Relaxed structures: amorphous SiO2/HfO2 with an oxide layer of 50% Bi and 50% Ce

Each slab has the added oxide between SiO2 below and HfO2 above. Learned potentials melted, quenched and relaxed it. DFT then relaxed only its middle, for up to 12 steps.

A slab (Bi4Ce4Hf24O110Si24), relaxed in r2SCAN:
166
Lattice="10.5 0 0 0 10.5 0 0 0 30" pbc="T T F"
O 7.79 6.24 5.479
O 4.939 6.402 5.531
O 10.41 6.859 5.469
O 6.233 4.165 5.704
O 9.533 4.225 5.809
O 0.733 9.463 5.84
O 2.525 7.428 5.854
O 2.498 0.951 6.019
Si 6.339 5.727 6.034
O 10.414 1.648 6.125
O 7.831 2.153 6.101
Si 9.263 5.832 6.061
Si 0.988 7.881 6.189
O 5.089 1.95 6.263
Si 1.001 0.464 6.467
Si 9.294 2.764 6.535
Si 6.422 2.822 6.571
Si 3.802 6.824 6.646
Si 3.625 1.691 6.931
O 2.949 3.075 7.417
O 6.349 5.993 7.641
O 4.55 7.909 7.611
O 3.467 5.588 7.679
O 9.305 6.053 7.686
O 0.857 7.606 7.792
O 1.061 4.887 8.028
O 0.977 0.293 8.073
O 7.126 8.416 8.116
O 3.947 0.714 8.164
O 9.174 3.035 8.158
O 6.599 3.22 8.158
Si 2.572 4.368 8.291
Si 5.906 7.375 8.346
Si 0.24 6.236 8.422
O 9.079 9.995 8.804
O 6.504 0.295 8.909
Si 7.905 3.385 9.136
Si 7.565 9.588 9.135
Si 10.476 0.171 9.325
Si 4.937 0.366 9.38
O 0.12 1.723 9.813
O 2.848 4.189 9.88
O 5.503 7.142 9.911
O 0.02 6.318 9.982
O 4.429 9.472 9.987
O 7.703 4.713 10.088
O 8.247 2.323 10.379
O 4.723 1.409 10.598
O 5.354 4.066 10.703
O 7.518 9.103 10.676
O 0.347 9.854 10.696
Si 4.52 8.107 10.811
O 2.963 7.562 10.912
Si 9.767 2.407 11.003
Si 3.836 4.149 11.159
O 10.197 3.95 11.298
Si 6.724 4.564 11.423
Si 10.251 5.587 11.395
O 2.324 0.733 11.579
Si 3.771 1.378 11.911
Si 0.837 0.209 12.016
O 9.054 6.315 12.13
O 3.451 2.957 12.191
O 3.642 5.418 12.159
O 1.121 5.931 12.207
O 6.383 5.906 12.241
Si 2.551 6.641 12.182
O 10.232 1.446 12.262
O 5.083 8.263 12.318
Ce 7.506 7.804 12.383
O 7.178 3.461 12.542
O 4.386 0.648 13.193
O 1.07 9.853 13.352
O 2.826 7.34 13.591
Ce 3.203 9.51 14.012
Si 7.387 3.601 14.16
Bi 1.673 3.872 14.203
O 6.885 7.517 14.321
O 8.901 4.101 14.416
Ce 5.07 6.387 14.368
O 6.203 4.592 14.748
O 2.068 2.016 14.997
O 7.111 2.28 15.107
O 3.312 4.891 15.192
O 4.489 8.319 15.429
O 0.743 4.692 15.978
O 2.767 10.016 16.059
Bi 5.28 2.567 16.24
Hf 1.26 0.902 16.424
Bi 9.285 4.109 16.546
O 9.986 1.965 16.63
O 0.031 9.78 16.623
O 1.748 7.46 16.667
Bi 8.532 0.299 16.926
Hf 2.46 5.493 17.008
Hf 3.57 8.451 17.23
O 4.121 6.551 17.434
O 5.972 1.057 17.598
O 5.894 3.931 17.683
O 9.444 6.275 17.816
Hf 0.12 7.959 17.793
O 2.447 3.837 18.093
O 8.756 8.886 18.074
O 2.054 1.045 18.165
O 4.951 9.22 18.625
O 1.597 6.108 18.907
O 8.765 0.753 19.047
O 8.931 3.9 19.032
O 1.771 8.886 18.992
Hf 5.415 0.812 19.471
O 4.153 2.298 19.612
Ce 5.338 4.05 19.711
Hf 8.848 5.904 19.72
Hf 1.74 0.448 19.945
Hf 1.678 4.024 19.885
O 10.118 7.655 19.939
O 7.399 7.501 19.965
Hf 8.716 9.269 20.002
O 6.801 2.191 20.17
O 0.589 2.269 20.157
Hf 8.843 2.412 20.208
Hf 5.536 8.228 20.241
Hf 1.829 7.372 20.393
O 3.762 7.398 20.432
O 3.352 4.806 20.648
O 7.122 5.035 20.608
O 6.779 9.983 20.562
O 3.582 10.421 20.618
O 0.059 5.119 20.665
O 10.488 10.171 20.664
O 1.772 3.598 22.23
O 5.27 3.597 22.23
O 8.771 3.598 22.231
O 1.769 8.848 22.231
O 5.271 8.848 22.233
O 8.771 8.848 22.233
O 1.772 0.873 22.426
O 5.274 0.872 22.425
O 8.771 0.872 22.43
O 1.774 6.123 22.423
O 5.271 6.122 22.426
O 8.772 6.121 22.43
Hf 0.023 5.009 22.714
Hf 3.522 5.008 22.715
Hf 7.02 5.009 22.715
Hf 0.022 10.258 22.718
Hf 3.521 10.26 22.715
Hf 7.021 10.259 22.72
Hf 1.773 2.345 23.813
Hf 5.272 2.344 23.813
Hf 8.771 2.344 23.815
Hf 1.773 7.593 23.813
Hf 5.271 7.593 23.816
Hf 8.773 7.593 23.816
O 0.022 1.196 24.24
O 3.523 1.197 24.24
O 7.021 1.196 24.244
O 0.022 3.635 24.184
O 3.521 3.637 24.186
O 7.018 3.636 24.185
O 0.025 6.444 24.239
O 3.522 6.446 24.242
O 7.02 6.447 24.239
O 0.022 8.883 24.188
O 3.518 8.887 24.185
O 7.021 8.886 24.191

A slab (Bi4Ce4Hf24O110Si24), relaxed in r2SCAN:
166
Lattice="10.5 0 0 0 10.5 0 0 0 30" pbc="T T F"
O 7.074 5.351 5.423
O 8.519 3.264 5.493
O 4.987 6.878 5.582
O 9.658 9.838 5.614
O 0.181 1.954 5.762
O 0.359 4.674 5.774
O 10.15 7.222 5.785
O 5.812 2.971 5.861
O 3.707 4.437 5.897
O 2.232 6.563 5.852
O 7.643 7.976 5.863
Si 7.146 3.866 6.091
Si 6.57 6.749 6.073
Si 9.993 3.36 6.185
Si 3.713 6.039 6.245
Si 9.18 8.419 6.29
Si 0.029 0.477 6.413
Si 0.732 6.16 6.354
O 3.584 1.677 6.505
Si 4.358 3.107 6.594
O 1.559 10.446 6.622
Si 2.772 0.63 7.464
O 7.267 3.893 7.716
O 6.54 6.491 7.661
O 9.819 3.483 7.796
O 3.912 6.239 7.849
O 9.779 0.637 7.858
O 9.44 8.628 7.909
O 0.684 6.24 7.984
O 3.672 9.899 8.066
O 4.418 3.445 8.165
O 2.139 1.494 8.692
Si 8.556 4.02 8.67
Si 5.299 6.483 8.673
Si 9.726 9.904 8.934
O 8.817 5.601 8.993
Si 10.22 6.271 9.201
O 5.207 8 9.212
Si 3.884 8.924 9.438
Si 4.114 4.192 9.625
O 0.638 10.069 9.746
O 5.34 5.293 9.756
O 2.691 7.822 9.779
O 2.751 5.115 9.941
O 8.474 9.932 9.885
Si 1.298 1.081 10.035
O 8.323 3.248 10.025
O 0.1 2.129 10.235
O 0.512 6.529 10.507
Si 2.229 6.513 10.635
O 4.146 3.029 10.701
O 4.106 9.773 10.762
Si 9.325 2.569 11.132
O 2.286 1.191 11.269
O 6.523 10.193 11.441
Si 8.104 10.27 11.456
O 8.619 1.28 11.75
Si 3.429 2.198 11.916
Si 5.035 10.163 12.065
O 9.707 3.71 12.166
O 2.411 6.559 12.213
O 8.874 9.167 12.324
O 4.555 1.173 12.498
O 2.779 3.099 13.037
O 0.485 7.946 13.279
O 4.962 9.31 13.401
Si 1.433 6.665 13.564
Si 9.972 9.173 13.569
O 0.096 0.144 13.669
Si 9.988 4.085 13.748
O 0.54 5.318 13.677
O 7.141 0.941 14.114
O 0.085 2.772 14.491
O 8.588 4.368 14.469
Bi 2.026 1.803 14.713
O 2.32 6.8 14.885
O 9.122 9.052 14.949
Ce 5.378 0.182 15.207
Ce 8.878 1.005 15.162
O 4.478 1.88 15.911
O 3.337 9.728 15.978
O 6.052 4.132 16.068
Bi 4.059 7.346 16.11
O 10.142 6.535 16.28
O 2.237 3.173 16.35
O 0.725 0.807 16.519
Bi 8.039 4.429 16.543
O 7.222 10.454 16.492
O 3.656 5.377 16.787
O 8.179 2.283 16.858
Ce 1.34 5.539 17.005
Ce 8.683 8.033 16.957
Hf 4.527 3.558 17.102
O 6.734 7.058 17.247
Hf 1.762 9.636 17.285
O 0.071 3.91 17.649
O 2.541 7.733 17.574
Hf 1.123 2.275 17.941
O 10.434 8.968 18.019
Hf 7.396 0.961 18.317
O 2.417 0.372 18.634
O 5.579 2.325 18.562
O 2.959 2.932 18.719
O 8.795 6.316 18.705
O 7.814 9.335 18.688
O 9.424 0.867 18.876
O 5.748 4.798 18.876
O 5.634 10.453 18.919
O 2.162 5.491 19.155
Hf 6.76 6.491 19.193
Hf 4.086 1.135 19.558
O 5.212 7.655 19.78
O 7.712 2.471 20.045
O 0.778 2.638 20.024
Hf 9.489 9.293 19.97
Bi 2.918 7.139 20.332
Hf 6.083 3.583 20.413
O 0.198 7.745 20.406
Hf 2.402 3.942 20.474
Hf 6.188 9.282 20.479
Hf 9.592 1.774 20.645
Hf 9.5 6.222 20.589
O 7.878 7.799 20.621
O 4.236 2.723 20.848
O 7.519 5.119 20.905
O 0.192 0.069 20.987
O 3.917 5.303 21.027
O 4.348 10.235 21.008
O 7.833 10.458 21
O 0.592 5.038 21.088
O 2.386 1.355 22.659
O 5.891 1.351 22.658
O 9.389 1.354 22.662
O 2.386 6.605 22.66
O 5.891 6.602 22.656
O 9.392 6.603 22.656
O 5.889 4.074 22.849
O 2.389 4.076 22.855
O 9.39 4.074 22.857
O 2.388 9.327 22.858
O 5.89 9.323 22.852
O 9.388 9.326 22.852
Hf 0.64 5.191 23.144
Hf 4.139 5.19 23.14
Hf 7.64 5.189 23.138
Hf 0.637 10.441 23.144
Hf 4.14 10.439 23.141
Hf 7.639 10.441 23.143
Hf 2.389 2.603 24.244
Hf 5.889 2.604 24.241
Hf 9.389 2.603 24.248
Hf 2.388 7.854 24.245
Hf 5.89 7.852 24.241
Hf 9.388 7.852 24.242
O 0.639 1.309 24.619
O 4.138 1.307 24.613
O 7.639 1.308 24.618
O 0.637 6.558 24.619
O 4.141 6.556 24.614
O 7.64 6.558 24.611
O 4.14 3.749 24.667
O 0.639 3.751 24.672
O 7.635 3.751 24.669
O 0.636 9.001 24.67
O 4.14 8.998 24.668
O 7.638 9 24.669

A slab (Bi4Ce4Hf24O110Si24), relaxed in r2SCAN:
166
Lattice="10.5 0 0 0 10.5 0 0 0 30" pbc="T T F"
O 1.726 0.815 5.499
O 8.563 4.352 5.553
O 8.873 7.211 5.632
O 9.904 9.843 5.62
O 4.494 1.259 5.698
O 7.326 1.817 5.823
O 9.898 2.016 5.857
O 2.766 3.223 5.88
O 5.592 3.574 6.104
Si 0.227 0.651 6.161
Si 2.967 1.622 6.191
Si 8.563 2.838 6.238
Si 8.208 5.837 6.209
O 6.58 5.995 6.161
Si 5.797 2.002 6.366
O 1.761 5.754 6.385
Si 9.53 8.482 6.448
Si 2.728 4.519 6.834
Si 5.654 4.928 6.97
O 0.451 7.987 7.002
O 4.114 5.325 7.095
Si 1.43 6.865 7.536
O 8.553 8.902 7.661
O 0.432 0.506 7.777
O 2.876 1.287 7.785
O 8.64 5.703 7.779
O 5.712 1.647 7.937
O 8.455 3.114 7.852
O 2.188 3.916 8.249
O 2.737 7.598 8.166
O 4.421 9.865 8.211
O 6.353 4.644 8.416
Si 7.969 4.474 8.626
Si 1.719 0.686 8.76
O 0.811 6.047 8.788
Si 5.406 0.445 8.928
Si 3.487 8.772 8.965
O 6.681 10.021 9.079
Si 8.082 9.222 9.159
O 2.26 9.775 9.428
Si 1.604 4.834 9.482
O 7.402 7.865 9.872
O 4.56 8.008 9.916
O 1.25 1.525 10.063
O 8.401 4.202 10.134
O 9.29 9.703 10.082
O 5.085 1.147 10.356
O 0.519 4.109 10.386
O 2.716 5.437 10.493
Si 5.969 7.724 10.686
Si 9.623 3.929 11.156
O 5.962 6.252 11.343
Si 9.79 9.203 11.546
Si 0.674 1.413 11.586
O 10.312 7.669 11.597
O 9.858 2.412 11.742
Si 5.664 1.769 11.761
O 6.245 3.272 11.852
O 5.968 8.846 11.866
Si 2.662 5.899 12.049
O 0.314 10.366 11.967
O 6.818 0.761 12.342
O 9.324 5.107 12.255
O 3.117 7.397 12.353
O 8.527 9.232 12.593
O 1.819 1.795 12.665
Si 10.213 6.424 12.694
O 4.425 1.787 12.77
O 1.192 5.748 12.76
Si 6.945 9.722 12.78
O 3.54 4.779 12.87
Ce 5.785 5.046 13.054
Si 3.127 1.257 13.522
O 3.19 10.153 13.679
O 9.64 7.029 14.048
O 5.167 6.785 14.107
Hf 3.383 8.2 14.17
O 6.819 9.351 14.326
Bi 2.68 4.312 14.894
Hf 8.658 8.6 14.928
O 3.019 1.991 14.961
O 1.575 8.509 15.083
O 9.694 10.346 15.056
O 4.795 4.26 15.352
O 2.921 6.471 15.439
Bi 1.168 0.051 15.797
O 7.504 6.676 15.752
O 4.525 8.672 15.851
O 6.195 1.154 15.977
O 9.227 3.217 15.975
Bi 5.167 6.531 16.318
O 0.432 5.448 16.384
O 7.872 9.579 16.538
Ce 8.324 1.508 16.622
O 9.741 7.937 16.733
Hf 1.46 7.313 16.833
Hf 5.824 9.806 16.843
Hf 9.001 6.037 16.882
Bi 4.832 2.513 17.034
Hf 0.25 3.527 17.439
O 10.461 1.482 17.549
O 2.326 3.541 17.603
O 1.445 9.376 17.562
O 6.721 3.16 17.89
O 3.1 7.136 17.95
O 6.316 8.209 18.066
O 9.138 4.553 18.225
O 4.792 0.243 18.311
Hf 8.475 8.884 18.379
O 7.381 0.177 18.498
O 0.51 6.683 18.711
O 8.332 6.879 18.748
O 4.49 3.089 19.404
O 0.508 3.693 19.435
O 5.008 5.801 19.541
O 9.857 9.639 19.524
Hf 2.556 3.539 19.647
Ce 1.196 10.407 19.58
Hf 6.336 3.564 19.838
Hf 3.395 7.149 19.867
Hf 6.478 7.06 19.886
Hf 6.02 10.382 19.951
Ce 10.076 5.594 20.062
O 4.893 8.474 20.196
O 2.221 1.726 20.407
O 7.435 8.875 20.41
O 6.909 1.762 20.47
O 7.482 5.22 20.484
O 2.34 5.387 20.456
O 2.187 8.694 20.452
O 0.822 0.016 22.094
O 6.071 0.017 22.1
O 0.825 3.516 22.093
O 6.075 3.516 22.099
O 0.823 7.018 22.095
O 6.072 7.019 22.1
O 3.35 0.018 22.294
O 8.599 0.018 22.297
O 3.353 3.517 22.293
O 8.602 3.518 22.297
O 3.351 7.017 22.294
O 8.6 7.02 22.297
Hf 2.239 1.768 22.577
Hf 7.489 1.768 22.585
Hf 2.24 5.266 22.578
Hf 7.49 5.268 22.584
Hf 2.238 8.767 22.578
Hf 7.487 8.769 22.587
Hf 4.822 0.017 23.684
Hf 10.076 0.017 23.681
Hf 4.825 3.516 23.684
Hf 10.077 3.517 23.681
Hf 4.823 7.016 23.684
Hf 10.076 7.018 23.681
O 0.871 1.768 24.049
O 0.871 5.265 24.049
O 3.678 1.768 24.107
O 6.119 1.767 24.057
O 8.93 1.768 24.11
O 3.679 5.267 24.108
O 6.12 5.267 24.054
O 8.932 5.27 24.109
O 0.871 8.768 24.052
O 3.678 8.767 24.106
O 6.119 8.767 24.059
O 8.931 8.769 24.11

A slab (Bi4Ce4Hf24O110Si24), relaxed in r2SCAN:
166
Lattice="10.5 0 0 0 10.5 0 0 0 30" pbc="T T F"
O 9.453 1.031 5.464
O 2.692 1.472 5.476
O 0.976 9.902 5.456
O 3.424 9.337 5.649
O 3.265 4.152 5.699
O 4.354 6.725 5.722
O 9.105 8.671 5.662
O 8.498 3.562 5.845
Si 9.963 10.041 5.975
O 0.69 3.065 6.094
O 5.934 4.643 6.134
Si 2.359 10.477 6.071
Si 2.338 2.895 6.226
O 8.193 6.123 6.189
Si 9.647 2.476 6.259
Si 4.397 5.188 6.337
Si 4.208 8.184 6.469
Si 7.524 4.675 6.574
O 5.645 8.907 6.747
Si 8.807 7.499 6.795
O 9.979 10.101 7.597
O 2.252 0.192 7.703
O 10.143 7.243 7.659
O 9.347 2.107 7.822
O 2.799 2.696 7.783
O 3.351 7.867 7.822
O 7.481 0.161 7.949
O 3.961 5.355 7.905
O 7.769 8.031 7.902
Si 6.704 9.219 7.932
O 7.533 4.379 8.16
Si 9.003 0.622 8.379
Si 2.952 1.328 8.647
Si 3.072 6.487 8.657
O 1.5 6.109 8.791
O 4.458 0.77 8.911
Si 0.014 6.575 9.063
O 9.752 5.183 9.313
O 5.907 9.129 9.331
Si 8.252 4.673 9.569
O 8.894 0.69 9.971
O 2.244 1.456 10.094
Si 4.948 10.198 10.073
O 3.617 6.753 10.161
O 10.308 7.638 10.265
O 8.271 3.316 10.441
O 7.523 5.865 10.365
O 3.649 9.386 10.629
Si 8.97 1.973 10.967
O 0.628 10.061 10.97
O 0.043 2.179 11.223
Si 1.217 1.044 11.271
Si 3.397 7.919 11.264
O 5.739 0.272 11.367
Si 0.453 8.533 11.455
O 1.886 7.904 11.835
Si 7.431 6.465 11.863
O 7.229 8.079 11.901
O 8.189 1.494 12.293
O 6.167 5.682 12.495
O 4.41 7.67 12.505
O 8.772 6.146 12.743
O 1.768 1.047 12.787
O 9.977 8.499 12.764
Ce 7.128 9.998 12.795
O 3.596 5.209 12.983
Si 4.832 6.25 13.206
O 1.669 3.494 13.678
Si 9.517 7.223 13.742
Si 1.255 1.956 14.069
Si 3.083 4.166 14.103
O 10.156 1.83 14.286
Bi 8.227 2.483 14.319
O 0.324 6.56 14.407
O 4.161 3.062 14.548
O 7.464 0.493 14.608
O 5.134 6.459 14.748
O 8.5 7.797 14.867
O 2.011 1.455 15.396
O 2.787 4.965 15.543
O 7.992 4.437 15.904
Hf 1.128 6.222 16.176
O 2.773 7.386 16.526
Ce 3.552 2.604 16.629
Hf 4.389 6.165 16.578
Bi 2.272 9.758 16.589
O 0.301 4.557 16.764
Ce 7.923 6.12 16.774
Bi 9.096 9.46 16.765
O 0.262 0.188 17.021
O 3.933 0.564 16.958
O 5.081 4.282 17.039
O 10.385 7.693 16.995
O 5.995 7.241 17.109
O 1.687 2.201 18.745
O 9.388 6.021 18.736
O 9.53 2.18 18.792
O 4.236 2.535 18.773
Ce 0.222 4.046 18.846
O 1.56 6.021 18.759
O 4.264 5.979 18.758
O 4.346 9.108 18.84
O 7.059 9.064 18.818
O 1.688 9.352 18.799
Bi 5.545 0.511 18.873
O 6.869 2.603 18.888
O 6.884 5.744 18.91
O 9.601 9.35 18.9
Hf 0.289 0.627 19.198
Hf 5.537 4.113 19.176
Hf 0.238 7.589 19.222
Hf 5.597 7.587 19.23
Hf 8.152 2.327 20.398
Hf 2.919 2.372 20.41
Hf 2.91 5.874 20.395
Hf 3.015 9.303 20.422
O 4.042 0.604 20.48
Hf 8.188 5.816 20.485
Hf 8.184 9.351 20.481
O 9.268 4.089 20.55
O 4.066 4.165 20.621
O 9.348 0.573 20.674
O 9.349 7.582 20.71
O 6.825 0.544 20.823
O 1.562 4.093 20.786
O 4.085 7.538 20.753
O 1.535 7.626 20.834
O 1.544 0.6 20.851
O 6.762 4.143 20.924
O 6.798 7.555 20.902
O 2.675 2.344 22.546
O 7.926 2.343 22.547
O 2.675 5.838 22.544
O 7.925 5.84 22.548
O 2.674 9.343 22.541
O 7.923 9.341 22.546
O 0.147 2.346 22.742
O 5.397 2.339 22.735
O 0.146 5.842 22.739
O 5.397 5.835 22.74
O 0.146 9.343 22.741
O 5.396 9.337 22.738
Hf 1.262 0.594 23.028
Hf 6.513 0.589 23.028
Hf 1.265 4.094 23.03
Hf 6.515 4.088 23.028
Hf 1.26 7.591 23.025
Hf 6.511 7.587 23.029
Hf 3.929 2.337 24.129
Hf 9.178 2.343 24.133
Hf 3.926 5.835 24.129
Hf 9.178 5.84 24.132
Hf 3.924 9.337 24.126
Hf 9.174 9.341 24.131
O 2.631 0.589 24.501
O 7.881 0.591 24.503
O 2.634 4.092 24.505
O 7.883 4.091 24.505
O 2.63 7.593 24.497
O 7.88 7.594 24.504
O 5.073 0.588 24.55
O 10.323 0.593 24.553
O 5.076 4.084 24.554
O 10.326 4.094 24.558
O 5.071 7.586 24.553
O 10.322 7.59 24.554

A slab (Bi4Ce4Hf24O110Si24), relaxed in r2SCAN:
166
Lattice="10.5 0 0 0 10.5 0 0 0 30" pbc="T T F"
O 9.097 1.572 5.397
O 8.231 4.339 5.485
O 7.171 6.848 5.487
O 8.261 9.441 5.542
O 0.413 10.182 5.786
Si 9.341 0.075 6.048
O 3.192 10.084 6.138
Si 8.939 3.014 6.189
O 5.529 4.785 6.157
Si 7.1 5.345 6.167
Si 7.196 8.347 6.175
O 5.653 8.899 6.192
O 5.599 0.946 6.371
O 2.897 3.779 6.61
O 10.487 3.394 6.699
Si 4.717 10.113 6.758
Si 1.708 10.411 6.77
O 1.726 1.472 7.208
O 7.702 2.66 7.212
Si 4.393 4.19 7.216
Si 1.526 3.075 7.274
Si 6.295 1.896 7.509
O 9.164 0.213 7.665
O 7.541 5.536 7.727
O 7.702 8.119 7.704
O 5.116 2.912 7.911
O 1.435 9.415 8.026
O 4.138 5.215 8.448
O 4.487 10.1 8.367
O 6.744 0.899 8.701
Si 7.386 6.855 8.671
O 1.603 3.578 8.807
Si 8.28 0.438 8.986
O 5.848 6.997 9.169
O 9.056 1.732 9.593
Si 1.509 9.099 9.593
Si 4.797 5.91 9.754
O 1.254 7.519 9.8
O 8.385 6.692 9.913
Si 4.349 10.123 9.979
O 2.969 9.336 10.228
O 8.109 9.858 10.184
Si 1.226 3.829 10.323
O 0.461 10 10.435
O 3.729 6.81 10.53
O 10.131 3.844 10.61
O 4.063 1.088 10.662
O 5.445 4.835 10.797
O 5.581 9.455 10.751
O 1.783 5.198 10.868
Si 2.175 6.739 10.886
Si 9.265 2.52 10.963
O 2.002 2.704 11.168
Si 7.066 9.526 11.419
Si 8.32 6.74 11.536
Si 2.999 1.579 11.774
Si 0.423 0.119 11.943
O 10.338 1.684 11.912
O 8.045 2.574 11.966
O 7.469 8.047 11.956
O 9.818 6.699 12.092
O 7.564 5.459 12.191
O 1.993 0.406 12.34
Si 6.022 4.939 12.336
O 1.856 7.27 12.379
O 7.017 10.495 12.713
O 9.811 9.997 12.888
O 3.57 2.341 13.062
O 5.168 6.118 13.066
Si 0.535 6.73 13.167
O 5.942 3.664 13.312
Ce 8.592 1.278 13.697
O 0.752 5.248 13.826
Ce 1.156 2.948 14.012
O 0.114 7.742 14.339
O 0.334 1.307 14.543
O 9.455 3.337 14.505
Hf 4.979 2.443 14.562
Si 4.73 6.354 14.61
O 4.006 7.83 14.683
O 4.381 0.461 14.833
O 3.808 5.062 15.039
Bi 8.99 5.293 15.083
Bi 5.567 9.204 15.075
O 6.867 1.712 15.286
O 6.081 6.577 15.539
O 2.722 2.404 15.652
Bi 1.19 7.799 16.124
Hf 3.104 0.543 16.523
O 5.058 3.053 16.525
O 7.658 4.412 16.5
O 1.629 9.87 16.532
O 10.257 5.783 16.829
O 4.593 9.533 16.947
Bi 3.353 4.251 16.964
O 9.871 8.61 16.964
Hf 7.068 2.584 17.194
O 4.492 5.922 17.701
Ce 6.447 6.04 17.693
O 8.866 2.03 17.854
O 3.494 0.816 18.46
O 6.372 0.926 18.611
O 6.454 3.978 18.669
O 1.268 7.658 18.721
O 6.266 8.188 18.719
Ce 10.284 9.547 18.705
O 1.136 4.285 18.84
Hf 10.402 6.041 18.84
O 0.845 1.111 18.866
Hf 5.034 9.884 18.89
Hf 10.16 2.792 19.213
O 8.993 7.393 19.338
O 9.061 4.634 19.374
O 3.485 9.423 20.14
O 8.568 9.87 20.074
Hf 2.309 0.979 20.256
O 3.343 2.703 20.306
Hf 7.346 0.973 20.421
Hf 7.371 4.174 20.433
O 3.395 6.093 20.362
Hf 2.323 7.765 20.449
Hf 7.431 8.067 20.354
Hf 2.36 4.382 20.498
O 8.7 2.448 20.564
O 6.71 6.121 20.65
O 0.962 9.59 20.777
O 6.104 9.744 20.833
O 0.879 2.64 20.916
O 0.819 6.118 20.851
O 6.168 2.601 20.957
O 2.061 0.876 22.513
O 7.313 0.884 22.52
O 2.063 4.38 22.514
O 7.314 4.374 22.52
O 2.063 7.878 22.518
O 7.312 7.878 22.519
O 4.785 0.879 22.709
O 10.034 0.878 22.709
O 4.786 4.377 22.712
O 10.036 4.379 22.711
O 4.787 7.877 22.713
O 10.034 7.879 22.712
Hf 0.65 2.629 22.995
Hf 5.903 2.628 23.005
Hf 0.651 6.129 23
Hf 5.9 6.127 23.002
Hf 0.65 9.628 22.999
Hf 5.9 9.63 23
Hf 3.314 0.876 24.098
Hf 8.566 0.878 24.103
Hf 3.313 4.376 24.101
Hf 8.566 4.377 24.104
Hf 3.315 7.877 24.102
Hf 8.565 7.878 24.103
O 2.02 2.629 24.468
O 4.461 2.626 24.527
O 7.271 2.631 24.483
O 9.714 2.627 24.524
O 2.02 6.128 24.476
O 4.461 6.126 24.527
O 7.271 6.129 24.475
O 9.712 6.128 24.526
O 2.02 9.632 24.473
O 4.461 9.627 24.524
O 7.27 9.632 24.473
O 9.712 9.628 24.526
